Relaxed point defects in HfZr3O8 (I-42m)

Each is one defect in a periodic cell, named by the atoms that it adds and removes. Nearby atoms may have rearranged, and its site needn't be the most stable one. Unless it was free, the lattice is the bulk crystal's, which may come from another functional.

One interstitial Ga atom (GaHf5O40Zr15, charge +3), loosely relaxed in r2SCAN:
61
Lattice="7.6267 2.5422 -5.2219 -2.5422 7.6267 -5.2219 7.6267 2.5422 5.2219" pbc="T T T"
Zr 4.98 7.73 -7.863
Zr 7.654 10.181 -7.911
O 6.325 6.383 -6.967
O 3.74 8.943 -6.666
O 6.24 8.925 -6.35
O 3.734 6.356 -6.26
O 1.195 8.775 -6.228
O 8.871 11.41 -6.246
Hf 7.626 7.628 -5.813
Hf 7.596 2.564 -5.174
Zr 5.143 5.127 -5.177
Hf 2.609 7.7 -5.155
Zr 10.111 10.13 -5.176
O 6.542 6.538 -4.43
O 8.693 8.735 -4.429
O 1.284 6.435 -4.341
O 3.823 3.793 -4.094
O 8.886 3.78 -4.069
O 11.431 11.464 -4.093
O 3.82 8.881 -4.039
O 1.242 3.872 -3.651
O 3.884 6.34 -3.668
O 11.361 8.916 -3.667
O 6.33 3.878 -3.635
O -1.244 6.299 -3.648
O 8.925 11.382 -3.637
O 8.975 6.28 -3.507
O 6.268 8.984 -3.499
Ga 7.623 7.631 -3.138
Zr 5.087 2.546 -2.619
Zr 2.648 4.982 -2.642
Zr 7.733 4.881 -2.487
Zr 10.371 7.55 -2.491
Zr 4.88 7.7 -2.493
Zr 7.526 10.375 -2.492
O 6.601 6.604 -1.857
O 8.652 8.649 -1.856
O 1.304 6.327 -1.744
O 1.209 1.351 -1.431
O 8.962 3.731 -1.429
O 3.885 3.768 -1.443
O 11.531 6.338 -1.396
O 3.725 8.916 -1.396
O 1.385 3.786 -1.13
O 6.434 3.941 -1.006
O 8.973 6.279 -0.96
O 3.892 6.356 -1.037
O 14.012 6.39 -1.022
O 6.28 8.974 -0.955
Hf 10.204 5.064 0.046
Zr 7.625 7.628 0.009
Zr 2.534 2.519 0.065
Zr 7.637 2.565 0.067
Hf 5.018 5.011 0.068
O 6.336 6.282 0.88
O 3.805 3.831 1.184
O 8.913 3.853 1.152
O 3.835 1.315 1.56
O 6.333 3.77 1.56
Zr 7.601 5.071 2.534
Zr 5.084 2.541 2.685

One interstitial Ga atom (GaHf5O40Zr15, charge +1), loosely relaxed in r2SCAN:
61
Lattice="7.6267 2.5422 -5.2219 -2.5422 7.6267 -5.2219 7.6267 2.5422 5.2219" pbc="T T T"
Zr 5.023 7.61 -7.815
Zr 7.612 10.125 -7.841
O 6.513 6.424 -6.925
O 3.839 8.959 -6.711
O 4.039 6.46 -6.2
O 6.349 8.926 -6.238
Hf 7.694 7.593 -5.621
Hf 2.569 7.625 -5.267
Zr 5.12 5.095 -5.162
Hf 12.67 12.692 -5.206
Zr 5.073 10.133 -5.109
Zr 10.129 10.2 -5.145
O 1.27 6.39 -4.296
O 6.495 6.529 -4.302
O 8.79 8.838 -4.349
O 3.793 3.803 -4.166
O 8.833 3.697 -4.067
O 3.718 8.881 -4.092
O 11.458 11.437 -4.098
O 3.805 6.329 -3.684
O 11.403 8.881 -3.667
O 6.307 3.825 -3.63
O 8.965 6.158 -3.581
O -1.235 6.255 -3.593
O 8.908 11.432 -3.639
O 6.123 9.023 -3.475
Ga 7.474 7.563 -2.834
Zr 2.579 4.994 -2.664
Zr 5.06 2.509 -2.554
Zr 10.137 7.622 -2.579
Zr 4.766 7.69 -2.555
Zr 7.655 4.828 -2.509
Zr 7.658 10.182 -2.513
O 1.27 6.291 -1.693
O 6.328 6.385 -1.746
O 9.365 9.321 -1.702
O 3.972 3.958 -1.577
O 11.455 6.419 -1.499
O 1.277 1.242 -1.44
O 8.962 3.773 -1.447
O 3.744 9.004 -1.441
O 1.435 3.773 -1.098
O 3.848 1.415 -0.986
O 11.424 3.822 -1.009
O 6.437 3.891 -0.956
O 3.809 6.443 -1.025
O 8.934 6.361 -0.971
O 14.036 6.426 -0.994
O 6.367 8.933 -0.911
Hf 4.997 5.07 -0.01
Hf 10.159 5.069 0.034
Zr 2.486 2.46 0.124
Zr 7.576 7.574 0.095
O 6.306 6.28 0.96
O 3.816 3.817 1.068
O 8.926 3.832 1.124
O 3.738 1.299 1.605
O 6.356 3.756 1.614
O 8.87 6.349 1.567
Zr 4.989 2.59 2.633
Zr 7.662 4.981 2.605

One interstitial Ga atom (GaHf5O40Zr15, charge -1), loosely relaxed in r2SCAN:
61
Lattice="7.6267 2.5422 -5.2219 -2.5422 7.6267 -5.2219 7.6267 2.5422 5.2219" pbc="T T T"
Zr 4.998 7.531 -7.929
Zr 7.619 10.209 -7.795
O 6.42 6.412 -6.869
O 3.834 8.855 -6.817
O 3.893 6.344 -6.325
O 8.851 11.353 -6.27
O 6.37 9.001 -6.115
Hf 7.668 7.609 -5.619
Hf 2.594 7.605 -5.332
Zr 5.11 5.113 -5.214
Zr 10.111 10.109 -5.18
O 6.591 6.436 -4.31
O 3.742 3.842 -4.207
O 1.395 6.45 -4.162
O 8.712 8.77 -4.25
O 3.669 8.928 -4.22
O 11.516 11.4 -4.175
O 8.854 3.542 -4.121
O 6.288 3.815 -3.775
O 3.948 6.358 -3.75
O 11.265 8.886 -3.707
O 8.941 11.373 -3.686
O 1.106 4.035 -3.468
O 9.363 5.802 -3.485
O -1.072 6.136 -3.403
O 5.801 9.512 -3.392
Zr 2.64 5.122 -2.658
Ga 7.479 7.512 -2.705
Zr 5.102 2.492 -2.603
Zr 7.662 4.953 -2.627
Zr 10.099 7.499 -2.585
Zr 4.949 7.781 -2.584
Zr 7.571 10.158 -2.563
O 3.924 3.882 -1.656
O 6.182 6.202 -1.721
O 1.283 6.323 -1.592
O 1.271 1.276 -1.454
O 8.924 3.835 -1.461
O 11.471 6.302 -1.543
O 3.717 9.008 -1.498
O 9.018 9.024 -1.52
O 3.886 1.312 -1.068
O 6.356 3.776 -1.11
O 3.763 6.398 -1.089
O 14.01 6.453 -1.132
O 1.416 3.777 -1.005
O 8.96 6.398 -0.812
O 6.299 8.901 -0.795
Hf 5.087 5.076 -0.145
Hf 10.255 5.059 -0.059
Hf 15.122 5.124 -0.069
Zr 2.542 2.411 0.076
Zr 7.639 2.638 0.067
Zr 7.666 7.692 0.222
O 3.941 3.797 0.94
O 6.225 6.365 0.935
O 8.925 4.075 1.087
O 6.369 3.881 1.491
O 3.757 1.301 1.571
Zr 5.069 2.604 2.475
Zr 7.68 5.037 2.599

One interstitial Ga atom (GaHf5O40Zr15, atomic moments summing to 0.8 μB), loosely relaxed in r2SCAN:
61
Lattice="7.6267 2.5422 -5.2219 -2.5422 7.6267 -5.2219 7.6267 2.5422 5.2219" pbc="T T T"
Zr 5.043 7.573 -7.889
Zr 7.634 10.178 -7.81
O 6.477 6.418 -6.901
O 3.841 8.869 -6.764
O 3.959 6.378 -6.29
O 6.361 8.944 -6.221
O 8.842 11.392 -6.223
Hf 7.689 7.608 -5.601
Hf 2.619 7.609 -5.31
Zr 5.107 5.085 -5.201
Zr 10.13 10.167 -5.159
O 6.548 6.464 -4.301
O 8.768 8.813 -4.287
O 3.765 3.811 -4.199
O 1.333 6.466 -4.19
O 8.838 3.64 -4.117
O 3.674 8.92 -4.142
O 11.499 11.417 -4.142
O 6.281 3.788 -3.735
O 3.88 6.33 -3.748
O 11.332 8.903 -3.682
O 1.186 3.937 -3.594
O 9.133 6.028 -3.566
O 8.934 11.378 -3.629
O -1.151 6.226 -3.536
O 6 9.247 -3.521
Zr 2.613 5.074 -2.662
Ga 7.402 7.448 -2.733
Zr 5.076 2.485 -2.556
Zr 7.624 4.83 -2.604
Zr 10.122 7.585 -2.592
Zr 4.842 7.726 -2.569
Zr 7.617 10.139 -2.568
O 6.203 6.193 -1.745
O 3.929 3.917 -1.624
O 1.27 6.303 -1.631
O 9.15 9.142 -1.56
O 1.296 1.236 -1.479
O 8.924 3.805 -1.462
O 11.454 6.362 -1.54
O 3.724 9.024 -1.464
O 1.403 3.766 -1.077
O 6.362 3.773 -1.057
O 3.764 6.413 -1.061
O 14.037 6.446 -1.08
O 3.902 1.378 -0.989
O 8.941 6.412 -0.922
O 6.316 8.889 -0.897
Hf 5.066 5.08 -0.106
Hf 10.188 5.086 -0.029
Hf 15.167 5.091 -0.043
Zr 2.527 2.458 0.098
Zr 7.642 2.557 0.07
Zr 7.646 7.675 0.172
O 6.268 6.353 0.931
O 3.887 3.834 0.994
O 8.926 3.961 1.086
O 6.383 3.836 1.534
O 3.705 1.365 1.629
Zr 5.051 2.62 2.536
Zr 7.697 5.02 2.597

One interstitial Ga atom (GaHf5O40Zr15, charge +2, atomic moments summing to 0.8 μB), loosely relaxed in r2SCAN:
61
Lattice="7.6267 2.5422 -5.2219 -2.5422 7.6267 -5.2219 7.6267 2.5422 5.2219" pbc="T T T"
Hf 5.062 10.157 -10.423
Zr 5.007 7.667 -7.851
Zr 7.631 10.164 -7.851
O 6.451 6.429 -6.957
O 3.78 8.918 -6.713
O 6.3 8.949 -6.294
O 3.934 6.379 -6.249
O 8.888 11.43 -6.225
Hf 7.643 7.613 -5.702
Hf 2.544 7.602 -5.268
Zr 5.126 5.075 -5.162
Zr 5.062 10.144 -5.115
Zr 10.108 10.15 -5.147
O 6.504 6.528 -4.358
O 8.709 8.777 -4.293
O 1.293 6.391 -4.207
O 3.801 3.782 -4.127
O 8.846 3.753 -4.072
O 3.739 8.854 -4.099
O 11.447 11.442 -4.121
O 3.845 6.305 -3.687
O 11.375 8.907 -3.668
O 1.247 3.814 -3.644
O 6.312 3.833 -3.631
O -1.246 6.301 -3.619
O 8.918 11.395 -3.634
O 8.961 6.236 -3.502
O 6.173 9.001 -3.479
Ga 7.543 7.578 -2.993
Zr 5.054 2.518 -2.575
Zr 2.587 4.999 -2.649
Zr 4.809 7.667 -2.553
Zr 7.67 4.843 -2.509
Zr 10.289 7.603 -2.495
Zr 7.604 10.265 -2.483
O 6.45 6.475 -1.789
O 1.291 6.331 -1.642
O 9.148 9.119 -1.6
O 3.929 3.894 -1.516
O 1.254 1.298 -1.441
O 8.972 3.797 -1.436
O 11.505 6.359 -1.447
O 3.772 8.973 -1.442
O 1.408 3.795 -1.094
O 3.801 1.344 -0.995
O 6.43 3.895 -0.98
O 3.851 6.415 -1.026
O 8.974 6.399 -0.957
O 14.042 6.418 -1.005
O 6.408 8.979 -0.931
Hf 5.007 5.042 0.02
Hf 10.162 5.068 0.038
Zr 2.507 2.506 0.11
Zr 7.61 7.614 0.077
O 6.316 6.3 0.918
O 3.806 3.84 1.125
O 8.913 3.83 1.133
O 3.76 1.315 1.591
O 6.337 3.761 1.585
Zr 5.038 2.539 2.648
Zr 7.63 5.006 2.583
